Relaxed surfaces of PrBr2C12 (C2/m)

Miller indices refer to the conventional cell with roughly a = 14.8 Å, b = 8.5 Å, c = 7.2 Å, beta = 110.1°. A slab's termination, or an adsorbate's site, needn't be the most stable one. Unless it was free, the lattice is the bulk crystal's, which may come from another functional.

A (001) slab (8 Br, 48 C and 4 Pr atoms), relaxed in r2SCAN+rVV10 with the first 29 atoms held:
60
Lattice="8.5147 0 0 -4.2574 7.4029 0 0 0 26.6352" pbc="T T F"
C -0.714 3.585 12.038
C 0.714 3.585 12.038
C 3.549 3.586 12.039
C 4.966 3.586 12.039
C -1.425 4.823 12.018
C 1.425 4.823 12.018
C 2.84 4.818 12.024
C 5.674 4.818 12.024
C 0.714 1.129 12.082
C 3.549 1.128 12.081
C 4.966 1.128 12.081
C 7.8 1.129 12.082
C 1.423 2.357 12.06
C 2.842 2.357 12.06
C 5.673 2.357 12.06
C 7.092 2.357 12.06
C 3.548 6.048 12.062
C 4.967 6.048 12.062
C -0.71 6.07 12.058
C 0.71 6.07 12.058
C -2.832 7.295 12.102
C -1.417 7.299 12.095
C 1.417 7.299 12.095
C 2.832 7.295 12.102
Pr 4.257 7.263 14.533
Br -2.13 5.387 15.397
Br 2.13 5.387 15.397
Br 2.13 1.685 15.476
Br 6.385 1.685 15.476
Br 2.126 3.015 8.637
Br 6.389 3.015 8.637
Br -2.139 6.704 8.715
Br 2.139 6.704 8.715
Pr 0 4.844 9.59
Pr 4.257 4.835 9.592
Pr 0 7.215 16.327
C 0.707 0.992 18.832
C 3.544 1.001 18.822
C 4.97 1.001 18.822
C 7.808 0.992 18.832
C 1.418 2.228 18.849
C 2.834 2.234 18.845
C 5.68 2.234 18.845
C 7.097 2.228 18.849
C -0.712 3.455 18.843
C 0.712 3.455 18.843
C 3.546 3.462 18.847
C 4.969 3.462 18.847
C -1.423 4.684 18.828
C 1.423 4.684 18.828
C 2.84 4.69 18.836
C 5.675 4.69 18.836
C -0.713 5.917 18.804
C 0.713 5.917 18.804
C 3.551 5.926 18.822
C 4.964 5.926 18.822
C -2.846 7.16 18.808
C -1.427 7.16 18.798
C 1.427 7.16 18.798
C 2.846 7.16 18.808

A (11-2) slab (16 Br, 96 C and 8 Pr atoms), relaxed in r2SCAN+rVV10 with the first 42 atoms held:
120
Lattice="8.5398 0 0 1.9932 15.173 0 0 0 28.2951" pbc="T T F"
C 7.715 6.337 12.165
C 3.454 6.367 12.221
C 4.871 6.357 12.202
C 9.153 6.354 12.201
Br 3.558 13.653 12.303
C 7.006 5.244 12.716
C 5.584 5.251 12.729
Pr 6.202 14.911 12.73
C 1.326 5.273 12.781
C 2.747 5.266 12.768
Pr 4.123 10.779 12.766
Br 6.767 12.037 13.194
C 0.617 4.179 13.332
C 3.46 4.16 13.294
C 4.878 4.15 13.276
C 7.719 4.163 13.296
C 5.593 3.044 13.809
C 2.753 3.058 13.842
C 7.011 3.061 13.843
C 1.335 3.066 13.863
Br 1.436 10.349 13.945
C 3.464 1.95 14.368
C 4.891 1.941 14.35
C 0.623 1.957 14.414
C 7.735 1.966 14.432
Br 4.644 8.731 14.837
C 1.334 0.849 14.94
C 2.752 0.841 14.919
C 5.615 0.846 14.939
C 7.034 0.863 14.973
C 2.62 14.92 15.488
C 5.463 14.901 15.45
C 6.901 14.917 15.487
C 9.742 14.93 15.507
Br 7.853 7.043 15.588
Pr 1.957 8.301 16.016
C 3.333 13.814 16.014
C 4.754 13.807 16.001
Pr 8.418 4.169 16.052
C 7.614 13.836 16.066
C 9.035 13.829 16.054
Br 2.522 5.427 16.479
Br 1.174 7.443 7.56
C 3.535 15.111 7.985
C 4.77 15.105 7.959
C 5.742 0.151 8.297
C 7.109 0.17 8.349
C 2.689 14.086 8.408
C 5.613 14.073 8.378
C 7.019 14.114 8.456
C 9.824 14.131 8.491
Br 5.704 5.08 8.744
C 3.437 12.947 8.849
C 4.865 12.945 8.846
C 7.712 12.961 8.901
C 9.134 12.965 8.904
Pr 8.289 6.097 9.449
C 2.724 11.838 9.381
C 5.581 11.842 9.389
C 7 11.835 9.388
C 9.847 11.836 9.386
Pr 6.285 2.116 9.485
Br 0.548 3.41 9.721
C 3.436 10.746 9.946
C 7.714 10.724 9.915
C 9.137 10.725 9.917
C 4.87 10.75 9.956
C 1.304 9.637 10.48
C 2.725 9.648 10.508
C 5.586 9.647 10.51
C 7.009 9.633 10.475
Br 3.585 1.74 10.784
C 7.72 8.535 11.035
C 9.14 8.535 11.037
C 3.445 8.556 11.096
C 4.871 8.551 11.089
C 1.321 7.448 11.628
C 5.581 7.449 11.636
C 6.999 7.44 11.613
Br 6.872 0.144 11.701
C 2.739 7.46 11.656
C 2.623 12.715 16.566
C 5.465 12.695 16.56
C 6.901 12.724 16.607
C 9.745 12.729 16.595
Br 5.743 4.359 16.928
C 3.335 11.608 17.109
C 4.755 11.607 17.129
C 7.61 11.635 17.177
C 9.028 11.637 17.159
C 2.628 10.523 17.68
C 5.47 10.527 17.724
C 6.892 10.532 17.731
C 9.736 10.53 17.696
Br 8.508 2.065 18.033
C 9.021 9.427 18.249
Br 3.47 2.02 18.269
C 3.344 9.425 18.258
C 4.768 9.436 18.286
C 7.596 9.432 18.275
Pr 5.9 14.458 18.577
C 1.198 8.315 18.788
C 2.626 8.326 18.814
C 5.475 8.338 18.847
C 6.887 8.332 18.833
C 7.597 7.205 19.341
C 9.019 7.203 19.317
C 3.341 7.228 19.379
C 4.764 7.225 19.388
Pr 6.1 2.953 19.52
C 1.203 6.091 19.815
C 6.896 6.07 19.829
C 2.609 6.112 19.859
C 5.465 6.088 19.87
Br 6.135 -0.001 20.238
C 7.656 4.884 20.158
C 8.982 4.963 20.176
Br 3.888 13.542 20.152
C 4.695 4.938 20.275
C 3.378 5.007 20.27

A (111) slab (12 Br, 72 C and 6 Pr atoms), relaxed in r2SCAN+rVV10:
90
Lattice="8.5398 0 0 -2.2015 10.9003 0 0 0 29.3368" pbc="T T F"
Br 4.343 9.888 7.773
C 3.54 5.227 8.263
C 4.769 5.243 8.339
C 2.665 4.216 8.711
C 1.279 4.255 8.769
C 5.664 4.291 8.851
C 7.05 4.359 8.967
Br 0.433 8.603 8.971
C 3.452 3.132 9.29
C 4.878 3.16 9.337
C 0.616 3.166 9.358
C 7.701 3.197 9.415
Pr 6.304 9.517 9.601
C 1.323 2.116 9.994
C 2.745 2.113 9.979
C 5.578 2.128 10.01
C 6.996 2.13 10.017
Pr 0.097 5.855 10.13
C 3.453 1.148 10.748
C 4.867 1.143 10.743
C 7.711 1.146 10.751
C 0.605 1.153 10.759
Br 5.913 7.02 10.806
C 5.576 0.203 11.532
C 6.997 0.206 11.543
C 1.316 0.219 11.561
C 2.739 0.225 11.555
Br 2.746 5.453 11.897
C 2.665 10.184 12.345
C -1.605 10.177 12.36
C 1.241 10.192 12.355
C 5.509 10.177 12.359
Br -0.55 4.139 12.767
C -0.903 9.228 13.138
C 0.517 9.233 13.137
C 4.798 9.249 13.163
C 3.379 9.253 13.159
C -1.618 8.279 13.913
C 1.228 8.271 13.905
C 2.659 8.295 13.935
C 5.505 8.294 13.931
Br 4.655 2.565 14.119
Pr 1.961 3.875 14.149
C -0.911 7.3 14.65
C 0.507 7.291 14.64
C 3.371 7.34 14.697
C 4.79 7.332 14.687
Br 1.425 1.166 15.218
Pr 1.918 10.756 15.188
C 1.219 6.337 15.402
C 6.914 6.337 15.406
C 2.651 6.361 15.432
C 5.496 6.352 15.424
C -0.919 5.382 16.173
C 0.5 5.379 16.178
C 3.361 5.399 16.2
C 4.781 5.403 16.199
Br 4.429 10.493 16.57
C 1.214 4.448 16.992
C 2.638 4.439 16.982
C 5.484 4.455 16.977
C 6.909 4.454 16.978
Br 1.133 9.178 17.44
C 0.504 3.528 17.805
C 3.341 3.506 17.782
C 4.764 3.512 17.776
C 7.623 3.526 17.794
Br 6.505 7.612 18.531
C 1.213 2.588 18.593
C 2.627 2.583 18.588
C 5.475 2.578 18.578
C 6.909 2.586 18.586
Pr 3.782 8.776 19.207
C 0.502 1.603 19.327
C 4.757 1.616 19.343
C 7.624 1.601 19.32
C 3.335 1.618 19.357
Pr 6.114 5.114 19.735
C 6.919 0.534 19.922
C 1.202 0.571 20
C 2.628 0.599 20.047
C 5.464 0.565 19.979
Br 3.446 6.028 20.366
C 5.368 10.272 20.37
C -1.786 10.341 20.486
C 1.214 10.415 20.626
C 2.6 10.377 20.568
C -0.89 9.388 20.998
C 0.338 9.405 21.074
Br -0.465 4.744 21.564

A (110) slab (8 Br, 48 C and 4 Pr atoms), relaxed in r2SCAN+rVV10 with the first 26 atoms held:
60
Lattice="7.1528 0 0 -2.4396 8.1839 0 0 0 31.9092" pbc="T T F"
Br 3.004 4.825 13.22
C 0.385 1.587 13.531
C 0 2.951 13.527
C -0.773 5.688 13.519
C -1.221 7.054 13.525
Pr 1.512 7.139 14.304
C 0.778 0.957 14.744
C 0 3.689 14.74
C -0.384 5.054 14.738
C -1.221 7.793 14.737
Br 4.149 1.818 15.052
C 0.773 1.688 15.955
C 0.384 3.061 15.951
C -0.384 5.797 15.958
C -0.773 7.171 15.954
Br 3.004 7.041 16.857
C 1.221 1.066 17.172
C 0.384 3.805 17.172
C 0 5.17 17.17
C -0.778 7.902 17.166
Pr 5.641 1.719 17.605
C 1.221 1.804 18.384
C 0.773 3.171 18.39
C 0 5.908 18.382
C -0.385 7.272 18.378
Br 4.149 4.033 18.689
Br 1.535 4.056 8.246
C 5.912 1.203 9.07
C 5.473 2.351 9.133
C 6.682 0.516 10.027
C 5.669 3.336 10.11
Pr 2.876 5.524 10.119
C 4.554 7.345 10.053
C 5.176 4.637 10.159
C -0.208 1.411 11.15
C -0.664 2.761 11.174
C -1.52 5.459 11.198
C -1.907 6.862 11.178
Br 1.487 7.951 11.601
C 0.335 0.836 12.327
C -0.471 3.551 12.334
C -0.855 4.92 12.328
C -1.713 7.654 12.334
C 1.713 1.205 19.576
C 0.855 3.939 19.581
C 0.471 5.308 19.576
C -0.335 8.023 19.582
Br 5.666 0.908 20.309
C 1.907 1.997 20.731
C 1.52 3.4 20.711
C 0.664 6.098 20.736
C 0.208 7.448 20.759
Pr 4.277 3.335 21.79
C 1.976 4.222 21.751
C 1.484 5.523 21.8
C 2.91 0.159 21.882
C 2.598 1.514 21.856
C 1.68 6.508 22.776
C 1.241 7.656 22.839
Br 5.618 4.803 23.663

A (201) slab (12 Br, 72 C and 6 Pr atoms), relaxed in r2SCAN+rVV10 with the first 34 atoms held:
90
Lattice="8.5147 0 0 -4.2574 11.8686 0 0 0 27.5362" pbc="T T F"
C -1.425 9.558 11.332
C 1.425 9.558 11.332
C -0.71 8.51 12.009
C 0.71 8.51 12.009
C 3.548 8.526 11.992
C 4.967 8.526 11.992
C -1.417 7.478 12.677
C 1.417 7.478 12.677
C 2.832 7.478 12.669
C 5.683 7.478 12.669
Br 2.128 1.084 13.086
Br 6.387 1.084 13.086
Pr 0 10.915 13.349
C -0.709 6.473 13.39
C 0.709 6.473 13.39
C 3.543 6.471 13.39
C 4.972 6.471 13.39
C -1.415 5.474 14.107
C 1.415 5.474 14.107
C 2.835 5.474 14.107
C 5.68 5.474 14.107
C -0.709 4.476 14.823
C 0.709 4.476 14.823
C 3.543 4.477 14.824
C 4.972 4.477 14.824
Pr 0 0.033 14.864
Br -2.128 9.864 15.127
Br 2.128 9.864 15.127
C 1.417 3.47 15.536
C 2.832 3.471 15.544
C 5.683 3.471 15.544
C 7.098 3.47 15.536
C -0.71 2.438 16.204
C 0.71 2.438 16.204
C 3.638 2.803 8.131
C 4.877 2.803 8.131
C -0.683 2.992 8.288
C 0.683 2.992 8.288
C 2.8 1.798 8.634
C 5.715 1.798 8.634
Br -2.261 7.143 8.645
Br 2.261 7.143 8.645
C 1.4 1.825 8.657
C 7.115 1.825 8.657
Pr 0 5.124 9.134
C 0.71 0.736 9.246
C 3.545 0.733 9.23
C 4.97 0.733 9.23
C 7.805 0.736 9.246
C -2.838 11.565 9.896
C -1.424 11.567 9.895
C 1.424 11.567 9.895
C 2.838 11.565 9.896
Pr 4.257 6.071 10.469
C -3.548 10.553 10.6
C -0.712 10.56 10.605
C 0.712 10.56 10.605
C 3.548 10.553 10.6
Br 2.119 4.226 11.076
Br 6.395 4.226 11.076
C -2.841 9.556 11.315
C 2.841 9.556 11.315
C 3.547 2.464 16.275
C 4.968 2.464 16.275
C 1.426 1.413 16.91
C 2.842 1.424 16.946
C 5.673 1.424 16.946
C 7.089 1.413 16.91
Br -2.132 6.901 16.908
Br 2.132 6.901 16.908
C 0.71 0.385 17.606
C 3.552 0.395 17.632
C 4.963 0.395 17.632
C 7.804 0.385 17.606
Pr 4.257 5.084 17.734
C -2.831 11.219 18.283
C -1.412 11.207 18.284
C 1.412 11.207 18.284
C 2.831 11.219 18.283
C -0.716 10.116 18.878
C 0.716 10.116 18.878
C -3.555 10.169 18.903
C 3.555 10.169 18.903
Pr 0 6.909 18.974
C -1.475 9.003 19.402
C 1.475 9.003 19.402
C -2.796 9.102 19.421
C 2.796 9.102 19.421
Br 2.106 4.632 19.658
Br 6.409 4.632 19.658

A (11-2) slab (16 Br, 96 C and 8 Pr atoms), relaxed in r2SCAN+rVV10 with the first 46 atoms held:
120
Lattice="8.5398 0 0 1.9932 15.173 0 0 0 28.6835" pbc="T T F"
C 7.715 6.337 12.148
C 3.454 6.367 12.204
C 4.871 6.357 12.185
C 9.153 6.354 12.184
Br 3.558 13.653 12.285
C 7.006 5.244 12.699
C 5.584 5.251 12.711
Pr 4.123 10.779 12.749
Pr 6.202 14.911 12.713
C 1.326 5.273 12.763
C 2.747 5.266 12.751
Br 6.767 12.037 13.177
C 0.617 4.179 13.314
C 3.46 4.16 13.277
C 4.878 4.15 13.258
C 7.719 4.163 13.278
C 5.593 3.044 13.792
C 1.335 3.066 13.846
C 2.753 3.058 13.825
C 7.011 3.061 13.826
Br 1.436 10.349 13.927
C 4.891 1.941 14.333
C 3.464 1.95 14.35
C 0.623 1.957 14.397
C 7.735 1.966 14.414
Br 4.644 8.731 14.82
C 1.334 0.849 14.923
C 2.752 0.841 14.902
C 5.615 0.846 14.921
C 7.034 0.863 14.955
C 5.463 14.901 15.433
C 2.62 14.92 15.47
C 6.901 14.917 15.469
C 9.742 14.93 15.489
Br 7.853 7.043 15.57
Pr 8.418 4.169 16.034
Pr 1.957 8.301 15.998
C 3.333 13.814 15.996
C 4.754 13.807 15.984
C 7.614 13.836 16.049
C 9.035 13.829 16.036
Br 2.522 5.427 16.462
C 2.626 12.713 16.543
C 5.467 12.726 16.563
C 6.905 12.742 16.6
C 9.748 12.723 16.562
Br 1.287 7.358 7.584
C 5.745 0.144 8.252
C 7.11 0.155 8.289
C 4.15 14.918 8.293
C 2.922 14.104 8.407
C 5.379 14.106 8.406
C 6.871 14.198 8.439
C 9.973 14.2 8.442
Br 5.712 5.038 8.744
C 3.441 12.852 8.832
C 4.862 12.855 8.84
C 7.683 13.041 8.88
C 9.164 13.041 8.871
Pr 8.292 6.084 9.429
C 2.709 11.817 9.379
C 5.596 11.826 9.397
C 7.024 11.875 9.392
C 9.824 11.872 9.382
Pr 6.309 2.095 9.52
Br 0.548 3.401 9.757
C 7.717 10.757 9.917
C 9.133 10.756 9.918
C 3.435 10.734 9.954
C 4.872 10.739 9.967
C 2.721 9.642 10.507
C 5.589 9.642 10.51
C 7.01 9.648 10.472
C 1.302 9.65 10.476
Br 3.62 1.763 10.788
C 7.718 8.545 11.023
C 9.141 8.545 11.024
C 3.444 8.548 11.082
C 4.872 8.544 11.076
C 5.581 7.443 11.619
C 7.002 7.442 11.595
C 1.317 7.451 11.609
C 2.738 7.454 11.64
Br 6.881 0.106 11.698
Br 5.642 4.463 16.754
C 3.343 11.62 17.117
C 4.763 11.638 17.145
C 9.046 11.638 17.15
C 7.626 11.659 17.179
C 2.648 10.512 17.678
C 9.76 10.525 17.691
C 5.49 10.567 17.756
C 6.914 10.572 17.766
Br 8.086 2.144 17.98
C 3.371 9.412 18.264
C 9.057 9.42 18.256
C 4.794 9.477 18.318
C 7.633 9.477 18.316
C 1.239 8.267 18.746
C 2.673 8.268 18.778
C 5.506 8.422 18.922
C 6.937 8.413 18.914
Br 2.645 0.52 18.962
Pr 5 2.611 19.008
C 3.364 7.149 19.342
C 9.097 7.144 19.261
Pr 6.067 13.272 19.255
C 4.785 7.314 19.444
C 7.682 7.298 19.412
C 1.218 5.885 19.666
C 2.747 5.871 19.688
C 3.639 4.725 19.896
Br 8.231 14.945 19.891
C 8.845 4.857 19.983
C 5.544 6.294 19.966
C 6.942 6.278 19.964
C 5.041 4.985 20.144
C 7.439 4.937 20.158
C 6.248 4.098 20.275
Br 5.048 11.743 21.247

A (221) slab (16 Br, 96 C and 8 Pr atoms), relaxed in r2SCAN+rVV10 with the first 60 atoms held:
120
Lattice="8.5398 0 0 -0.1582 16.647 0 0 0 30.5701" pbc="T T F"
C 0.583 0.394 12.78
C 3.424 0.412 12.796
C 4.862 0.445 12.818
C 7.705 0.411 12.793
C 0.5 8.719 12.776
C 3.364 8.738 12.784
C 7.622 8.738 12.787
C 4.782 8.768 12.806
Br 1.436 4.362 13.017
Br 1.356 12.687 13.015
Pr 4.123 3.13 13.25
C 1.212 7.995 13.781
C 2.639 7.979 13.769
C 6.911 8.04 13.795
C 5.484 8.055 13.807
C 1.131 16.323 13.777
C 2.553 16.311 13.768
C 5.413 16.37 13.808
C 6.834 16.359 13.799
Pr 4 12.905 14.326
Br 6.767 3.348 14.56
Br 6.687 11.672 14.559
C 0.501 7.296 14.789
C 3.341 7.266 14.769
C 4.759 7.297 14.792
C 7.623 7.316 14.8
C 0.418 15.624 14.783
C 3.262 15.59 14.758
C 4.7 15.623 14.78
C 7.541 15.641 14.796
C 1.209 6.577 15.787
C 2.626 6.56 15.774
C 5.467 6.578 15.79
C 6.905 6.611 15.812
C 1.126 14.904 15.782
C 2.543 14.885 15.77
C 5.407 14.904 15.778
C 6.825 14.934 15.801
Br 3.558 2.206 16.01
Br 3.48 10.529 16.011
Pr 6.166 9.296 16.244
C 3.333 5.842 16.771
C 4.754 5.83 16.763
C 0.496 5.878 16.793
C 7.614 5.889 16.802
C 4.683 14.145 16.763
C 0.415 14.206 16.789
C 3.256 14.161 16.775
C 7.527 14.221 16.801
Pr 6.202 2.424 17.321
Br 0.349 1.191 17.554
Br 0.27 9.514 17.555
C 2.62 5.143 17.778
C 5.463 5.109 17.752
C 6.901 5.142 17.774
C 1.202 5.16 17.79
C 5.385 13.433 17.764
C 1.127 13.482 17.794
C 2.544 13.462 17.783
C 6.803 13.463 17.786
C 5.59 12.871 8.477
C 6.815 12.934 8.571
Br 1.637 16.234 8.678
C 4.712 11.968 9.106
C 3.326 12.03 9.164
Br 0.393 6.682 9.286
C 7.707 12.091 9.255
C 0.554 12.159 9.334
C 5.498 11.03 9.904
C 1.208 11.11 9.998
C 2.661 11.073 9.95
C 6.92 11.077 9.955
Pr 2.096 13.944 10.082
C 0.503 10.206 10.826
C 3.366 10.192 10.806
C 4.79 10.195 10.806
C 7.623 10.218 10.835
C 0.487 2.028 11.135
C 7.796 2.058 11.156
Br 4.751 5.472 11.391
Pr 2.096 6.549 11.374
C 1.213 9.422 11.77
C 2.65 9.432 11.773
C 6.914 9.45 11.791
C 5.495 9.458 11.795
Br 4.783 13.833 11.775
C 1.373 1.272 11.915
C 6.913 1.296 11.935
C 2.762 1.374 12.01
C 5.526 1.407 12.035
C 4.798 4.147 18.536
C 7.562 4.18 18.56
C 3.412 4.258 18.635
C 0.412 4.282 18.655
Br 5.383 8.368 18.795
C 4.672 12.742 18.775
C 0.414 12.778 18.8
C 3.253 12.751 18.779
C 7.516 12.769 18.798
Br 5.574 0.082 19.179
Pr 8.071 15.652 19.196
C 1.298 3.526 19.435
C 2.529 3.496 19.414
C 1.124 11.995 19.744
C 2.544 11.983 19.736
C 5.377 12.005 19.764
C 6.8 12.009 19.764
Pr 8.071 8.257 20.488
C 0.419 11.091 20.572
C 3.246 11.124 20.615
C 7.506 11.128 20.62
C 4.669 11.17 20.667
C 1.073 10.041 21.237
C 2.46 10.109 21.315
Br 1.234 15.519 21.284
C 6.841 10.171 21.406
C 5.455 10.233 21.464
Br -0.01 5.967 21.892
C 3.352 9.266 21.999
C 4.577 9.329 22.093

A (11-1) slab (16 Br, 96 C and 8 Pr atoms), relaxed in r2SCAN+rVV10 with the first 50 atoms held:
120
Lattice="8.5398 0 0 4.0366 18.3435 0 0 0 26.4809" pbc="T T F"
C 7.006 6.649 11.229
C 5.584 6.66 11.238
C 4.754 15.821 11.229
C 11.873 15.832 11.238
C 2.747 6.689 11.27
C 9.866 6.7 11.279
C 7.614 15.872 11.279
C 9.035 15.861 11.27
Br 6.895 1.493 11.961
Br 4.644 10.665 11.961
C 4.878 5.829 12.143
C 11.166 15 12.143
C 3.46 5.844 12.157
C 7.719 5.848 12.157
C 9.157 5.876 12.185
C 5.467 15.019 12.157
C 6.905 15.048 12.185
C 9.748 15.016 12.157
C 5.593 4.987 13.038
C 3.341 14.159 13.038
C 1.335 5.027 13.08
C 2.753 5.012 13.063
C 7.011 5.015 13.063
C 4.759 14.187 13.063
C 7.623 14.199 13.08
C 9.041 14.184 13.063
Pr 4.208 1.514 13.215
Pr 10.497 10.685 13.215
Br 1.565 0.186 13.266
Br 7.853 9.358 13.266
C 4.891 4.151 13.938
C 11.179 13.323 13.938
C 3.464 4.166 13.951
C 7.735 4.204 14.005
C 9.163 4.189 13.992
C 9.752 13.337 13.951
C 5.484 13.376 14.005
C 6.911 13.361 13.992
Pr 8.418 6.841 14.728
Br 2.522 8.169 14.677
Pr 6.166 16.013 14.728
Br 8.81 17.34 14.677
C 1.334 3.343 14.88
C 2.752 3.328 14.863
C 5.615 3.339 14.88
C 7.034 3.368 14.905
C 3.364 12.511 14.88
C 4.782 12.539 14.905
C 7.622 12.515 14.88
C 9.04 12.499 14.863
Br 5.666 5.036 7.474
Pr 8.226 6.298 7.848
Br 4.634 13.921 7.807
C 9.074 8.603 8.191
C 7.79 8.79 8.359
C 5.566 18.303 8.682
C 6.801 18.298 8.667
C 3.452 9.361 8.77
C 5.729 0.269 8.865
C 7.097 0.305 8.9
C 4.825 9.449 8.867
Br 9.045 3.894 9.119
Pr 6.265 2.537 9.247
C 9.883 8.188 9.312
Pr 3.896 11.66 9.25
C 2.752 8.317 9.412
C 6.979 8.29 9.374
C 5.556 8.42 9.493
C 4.719 17.522 9.467
C 7.641 17.518 9.464
C 9.048 17.577 9.508
C 11.854 17.59 9.512
C 7.707 7.424 10.281
C 3.452 7.506 10.349
C 9.155 7.455 10.292
C 5.467 16.653 10.326
C 6.895 16.667 10.341
C 4.874 7.523 10.352
C 9.743 16.696 10.371
C 11.164 16.689 10.358
Br 9.71 11.663 10.633
Br 3.591 2.691 10.666
Br 5.681 7.11 15.587
Br 3.613 16.312 15.744
C 0.621 2.546 15.816
C 3.471 2.528 15.808
C 4.896 2.548 15.826
C 7.746 2.561 15.831
C 2.647 11.709 15.813
C 5.497 11.723 15.822
C 6.912 11.711 15.81
C 9.76 11.696 15.799
C 1.335 1.74 16.745
C 2.754 1.729 16.743
C 3.367 10.9 16.741
C 4.787 10.897 16.742
C 7.622 10.887 16.732
C 9.043 10.884 16.724
C 5.611 1.766 16.776
C 7.029 1.771 16.772
Br 7.22 15.045 17.103
Br 8.822 5.884 17.382
C 2.639 10.078 17.64
C 5.493 10.058 17.648
C 9.777 10.081 17.639
C 3.486 0.946 17.687
C 0.606 0.956 17.691
C 4.879 0.968 17.707
C 7.757 0.975 17.707
C 6.915 10.062 17.653
Pr 6.221 7.086 18.437
C 1.432 0.22 18.529
C 2.66 0.215 18.528
C 3.418 9.242 18.457
C 4.722 9.17 18.481
C 7.693 9.206 18.517
C 8.993 9.286 18.487
C 5.701 0.251 18.562
C 6.93 0.259 18.559
Br 5.304 4.776 19.614

A (31-3) slab (20 Br, 120 C and 10 Pr atoms), relaxed in r2SCAN+rVV10 with the first 60 atoms held:
150
Lattice="14.1625 0 0 6.5071 13.2509 0 0 0 26.4007" pbc="T T F"
Pr 10.788 8.469 11.119
Br 5.435 1.825 11.182
C 11.975 1.071 11.275
C 13.072 3.269 11.29
C 14.162 5.468 11.309
C 15.252 7.669 11.33
C 16.35 9.884 11.349
C 17.405 12.096 11.313
C 10.898 0.213 11.691
C 11.982 2.434 11.656
C 13.072 4.636 11.668
C 14.162 6.836 11.687
C 15.252 9.046 11.711
C 16.343 11.249 11.722
Br 8.727 10.484 11.816
Br 5.435 5.93 12.317
C 10.92 2.95 12.441
C 11.982 5.165 12.411
C 13.073 7.368 12.421
C 14.162 9.578 12.445
C 9.836 0.73 12.477
C 15.253 11.778 12.465
C 10.92 4.318 12.819
C 11.975 6.53 12.784
C 13.073 8.745 12.802
C 14.162 10.946 12.823
C 15.253 13.145 12.842
C 9.842 2.093 12.857
Br 2.22 1.338 12.95
Pr 17.537 7.945 13.014
Pr 4.281 3.425 13.387
C 11.975 9.278 13.543
Br 5.435 10.032 13.45
C 7.655 0.424 13.577
C 8.745 2.625 13.599
C 9.842 4.84 13.617
C 10.898 7.052 13.581
C 13.072 11.476 13.558
C 11.982 10.641 13.924
C 13.072 12.843 13.936
C 7.655 1.792 13.956
C 8.745 4.002 13.979
C 9.836 6.205 13.99
C 10.898 8.42 13.96
Br 16.383 5.44 14.084
Br 13.091 0.886 14.585
C 5.475 0.121 14.679
C 6.566 2.324 14.69
C 7.655 4.534 14.714
C 8.746 6.735 14.733
C 9.836 8.937 14.745
C 10.92 11.157 14.709
C 5.468 1.486 15.052
C 6.566 3.701 15.07
C 7.655 5.903 15.092
C 8.746 8.101 15.111
C 9.842 10.3 15.126
C 10.92 12.525 15.088
Br 16.383 9.545 15.219
Pr 11.03 2.901 15.282
Br 11.009 5.221 6.058
Br 14.039 2.904 6.584
C 5.416 4.217 7.904
C 4.317 1.941 8.015
Pr 8.965 6.236 7.95
C 6.553 6.39 7.998
C 4.376 3.32 8.214
C 5.417 5.573 8.252
C 9.902 12.913 8.348
C 3.27 1.09 8.366
Pr 12.563 4.262 8.401
C 6.562 7.747 8.422
C 7.8 8.488 8.353
C 8.762 12.108 8.612
C 7.769 9.87 8.666
C 8.96 10.682 8.716
Br 12.117 7.154 8.845
C 2.093 1.681 8.97
C 3.228 3.881 8.961
C 4.294 6.11 8.98
C 7.522 12.714 9.027
Br 9.942 3.47 9.13
C 5.403 8.308 9.055
C 6.519 10.487 9.09
C 0.995 0.85 9.32
C 2.127 3.053 9.321
C 3.224 5.254 9.343
C 4.306 7.471 9.37
C 5.401 9.677 9.405
C 6.445 11.877 9.379
Br 12.547 10.595 9.973
C 14.077 1.388 10.065
C 15.201 3.59 10.08
C 16.31 5.779 10.126
C 17.393 7.996 10.143
C 18.464 10.218 10.13
C 19.511 12.423 10.098
C 13.013 0.544 10.471
C 14.115 2.748 10.467
C 15.221 4.947 10.501
C 16.322 7.14 10.534
C 17.406 9.368 10.532
C 18.455 11.582 10.509
Pr 10.519 12.507 10.573
Br 8.775 6.455 10.889
Br 13.043 4.915 15.512
Pr 17.806 12.115 15.828
C 4.412 2.002 15.868
C 5.496 4.23 15.866
C 6.597 6.423 15.9
C 7.703 8.622 15.934
C 8.805 10.826 15.93
C 9.87 13.04 15.892
C 3.354 1.152 16.27
C 4.425 3.374 16.257
C 5.508 5.591 16.275
C 6.617 7.78 16.321
C 7.741 9.982 16.336
C 8.814 12.198 16.302
Br 9.271 0.775 16.428
C 2.255 1.693 16.996
C 3.349 3.899 17.031
C 7.717 12.744 17.022
C 4.432 6.116 17.057
C 5.529 8.318 17.079
C 6.66 10.52 17.081
C 1.136 0.883 17.31
C 2.253 3.062 17.346
Br 11.876 7.9 17.271
C 3.361 5.26 17.42
C 4.428 7.489 17.439
C 5.562 9.689 17.431
C 6.64 11.907 17.374
Br 9.7 4.216 17.556
C 12.857 0.688 17.684
C 14.048 1.5 17.735
C 19.563 12.513 17.789
C 14.018 2.882 18.048
C 15.256 3.623 17.979
Pr 9.255 7.108 18
C 18.548 10.28 18.034
C 16.401 5.798 18.149
C 18.423 11.708 18.053
C 17.442 8.05 18.187
C 15.265 4.98 18.403
C 17.501 9.43 18.386
Pr 12.853 5.134 18.45
C 16.402 7.153 18.497
Br 7.779 8.466 19.817
Br 10.809 6.149 20.343
